Relaxed surfaces of BaHgTe2 (P21/c)

Miller indices refer to the conventional cell with roughly a = 8.3 Å, b = 8.4 Å, c = 8.7 Å, beta = 98.0°. A slab's termination, or an adsorbate's site, needn't be the most stable one. Unless it was free, the lattice is the bulk crystal's, which may come from another functional.

A (101) slab (8 Ba, 8 Hg and 16 Te atoms), relaxed in r2SCAN+rVV10 with the first 12 atoms held:
32
Lattice="8.7084 0 0 0 12.9936 0 0 0 26.1116" pbc="T T F"
Hg 0.674 10.049 11.021
Te 7.537 8.163 11.231
Te 3.183 7.68 12.23
Hg 5.028 5.795 12.44
Te 6.379 3.479 12.594
Ba 0.489 5.587 12.911
Ba 8.219 0.431 13.201
Te 2.33 2.54 13.517
Hg 3.68 0.224 13.671
Te 5.526 11.332 13.882
Te 1.172 10.849 14.88
Hg 8.035 8.964 15.091
Ba 8.37 6.904 8.224
Te 2.431 8.993 8.162
Te 5.62 4.836 8.42
Hg 3.848 6.782 8.47
Te 1.217 4.292 9.583
Hg 8.107 2.358 9.732
Te 6.609 0.166 9.862
Ba 4 2.394 10.35
Ba 4.746 10.323 10.612
Te 2.004 12.377 10.95
Te 6.704 6.635 15.161
Ba 3.962 8.689 15.5
Ba 4.708 3.625 15.761
Te 2.1 5.852 16.25
Hg 0.601 3.66 16.38
Te 7.491 1.726 16.528
Hg 4.861 12.23 17.641
Te 3.088 1.182 17.692
Te 6.278 10.019 17.95
Ba 0.338 12.109 17.888
